Relaxed structures from a DFT study of these cases:
- cleavage on the (100) plane of RhAl (Pm-3m)
- the (100) surface of RhAl (Pm-3m)

They can include metastable forms, forms that only their symmetry keeps from distorting, and reference structures, such as a clean host or a free molecule. Many lattices were held, and may come from another functional. Learned potentials proposed many of the starting structures, and made any amorphous part.

The crystal (RhAl), relaxed in r2SCAN with the lattice free:
{"group": "Pm-3m", "cell": {"a": 2.976}, "sites": [["Al", "1b", 0.5, 0.5, 0.5], ["Rh", "1a", 0, 0, 0]]}

A slab (6 Al and 6 Rh atoms), relaxed in r2SCAN with the first 4 atoms held:
12
Lattice="2.9765 0 0 0 2.9765 0 0 0 28.9" pbc="T T F"
Rh 0 0 12.203
Al 1.488 1.488 13.691
Rh 0 0 15.179
Al 1.488 1.488 16.668
Rh 0 0 6.394
Al 1.488 1.488 7.657
Rh 0 0 9.258
Al 1.488 1.488 10.688
Rh 0 0 18.165
Al 1.488 1.488 19.667
Rh 0 0 21.245
Al 1.488 1.488 22.65

A slab (6 Al and 6 Rh atoms, net moment 0.7 μB), relaxed in r2SCAN with the first 4 atoms held:
12
Lattice="2.9765 0 0 0 2.9765 0 0 0 28.9" pbc="T T F"
Rh 0.001 0 12.203
Al 1.489 1.488 13.691
Rh 0.001 0 15.179
Al 1.489 1.488 16.668
Rh 0.001 0.004 6.399
Al 1.489 1.491 7.662
Rh 0.001 0.002 9.259
Al 1.489 1.49 10.69
Rh 0.001 2.974 18.161
Al 1.489 1.486 19.66
Rh 0.001 2.972 21.2
Al 1.489 1.483 22.623

The crystal (RhAl), relaxed in PBEsol with the lattice free:
{"group": "Pm-3m", "cell": {"a": 2.973}, "sites": [["Al", "1b", 0.5, 0.5, 0.5], ["Rh", "1a", 0, 0, 0]]}

The crystal (RhAl), relaxed in RPBE with the lattice free:
{"group": "Pm-3m", "cell": {"a": 3.019}, "sites": [["Al", "1b", 0.5, 0.5, 0.5], ["Rh", "1a", 0, 0, 0]]}

A slab (12 Al and 12 Rh atoms, net moment 1.4 μB), relaxed in r2SCAN with the first 8 atoms held:
24
Lattice="2.9765 0 0 0 5.9529 0 0 0 28.9" pbc="T T F"
Rh 0 0 12.203
Rh 0 2.976 12.203
Al 1.488 1.488 13.691
Al 1.488 4.465 13.691
Rh 0 0 15.179
Rh 0 2.976 15.179
Al 1.488 1.488 16.668
Al 1.488 4.465 16.668
Rh 0 0 6.389
Rh 0 2.976 6.389
Al 1.488 1.488 7.662
Al 1.488 4.465 7.662
Rh 0 0 9.257
Rh 0 2.976 9.257
Al 1.488 1.488 10.689
Al 1.488 4.465 10.689
Rh 0 0 18.161
Rh 0 2.976 18.161
Al 1.488 1.488 19.661
Al 1.488 4.465 19.661
Rh 0 0 21.204
Rh 0 2.976 21.204
Al 1.488 1.488 22.622
Al 1.488 4.465 22.622

A slab (12 Al and 12 Rh atoms), relaxed in r2SCAN with the first 6 atoms held:
24
Lattice="2.9765 0 0 0 5.9529 0 0 0 30.4" pbc="T T F"
Rh 0 0 13.691
Rh 0 2.976 13.691
Al 1.488 1.488 15.179
Al 1.488 4.465 15.179
Rh 0 0 16.667
Rh 0 2.976 16.667
Al 1.488 4.465 6.446
Rh 0 2.982 7.753
Rh 0 5.948 7.753
Al 1.488 1.488 9.139
Al 1.488 4.465 9.177
Rh 0 0.003 10.723
Rh 0 2.974 10.723
Al 1.488 1.488 12.175
Al 1.488 4.465 12.174
Al 1.488 1.488 18.184
Al 1.488 4.465 18.183
Rh 0 2.979 19.635
Rh 0 5.95 19.635
Al 1.488 1.488 21.181
Al 1.488 4.465 21.218
Rh 0 0.005 22.605
Rh 0 2.971 22.605
Al 1.488 1.488 23.912

A slab (12 Al and 12 Rh atoms), relaxed in r2SCAN with the first 8 atoms held:
24
Lattice="2.9765 -2.9765 0 2.9765 2.9765 0 0 0 28.9" pbc="T T F"
Rh 0 0 12.203
Rh 2.976 0 12.203
Al 1.488 -1.488 13.691
Al 1.488 1.488 13.691
Rh 0 0 15.179
Rh 2.976 0 15.179
Al 1.488 -1.488 16.668
Al 1.488 1.488 16.668
Rh 0 0 6.398
Rh 2.976 0 6.398
Al 1.488 -1.488 7.662
Al 1.488 1.488 7.662
Rh 0 0 9.259
Rh 2.976 0 9.259
Al 1.488 -1.488 10.69
Al 1.488 1.488 10.69
Rh 0 0 18.163
Rh 2.976 0 18.163
Al 1.488 -1.488 19.665
Al 1.488 1.488 19.665
Rh 0 0 21.241
Rh 2.976 0 21.241
Al 1.488 -1.488 22.649
Al 1.488 1.488 22.649

A slab (12 Al and 12 Rh atoms, net moment 1.4 μB), relaxed in r2SCAN with the first 8 atoms held:
24
Lattice="2.9765 -2.9765 0 2.9765 2.9765 0 0 0 28.9" pbc="T T F"
Rh 0 0 12.203
Rh 2.976 0 12.203
Al 1.488 -1.488 13.691
Al 1.488 1.488 13.691
Rh 0 0 15.179
Rh 2.976 0 15.179
Al 1.488 -1.488 16.668
Al 1.488 1.488 16.668
Rh 0 0 6.399
Rh 2.976 0 6.399
Al 1.488 -1.488 7.662
Al 1.488 1.488 7.662
Rh 0 0 9.259
Rh 2.976 0 9.259
Al 1.488 -1.488 10.69
Al 1.488 1.488 10.69
Rh 0 0 18.163
Rh 2.976 0 18.163
Al 1.488 -1.488 19.661
Al 1.488 1.488 19.661
Rh 0 0 21.204
Rh 2.976 0 21.204
Al 1.488 -1.488 22.624
Al 1.488 1.488 22.624

A slab (12 Al and 12 Rh atoms), relaxed in r2SCAN with the first 6 atoms held:
24
Lattice="2.9765 -2.9765 0 2.9765 2.9765 0 0 0 30.4" pbc="T T F"
Rh 0 0 13.691
Rh 2.977 0 13.691
Al 1.489 -1.488 15.179
Al 1.489 1.488 15.179
Rh 0 0 16.667
Rh 2.977 0 16.667
Al 1.489 1.488 6.471
Rh 0 0 7.749
Rh 2.977 0 7.749
Al 1.489 -1.488 9.073
Al 1.489 1.488 9.214
Rh 0 0 10.723
Rh 2.977 0 10.723
Al 1.489 -1.488 12.159
Al 1.489 1.488 12.176
Al 1.489 -1.488 18.182
Al 1.489 1.488 18.199
Rh 0 0 19.635
Rh 2.977 0 19.635
Al 1.489 -1.488 21.144
Al 1.489 1.488 21.285
Rh 0 0 22.609
Rh 2.977 0 22.609
Al 1.489 -1.488 23.887
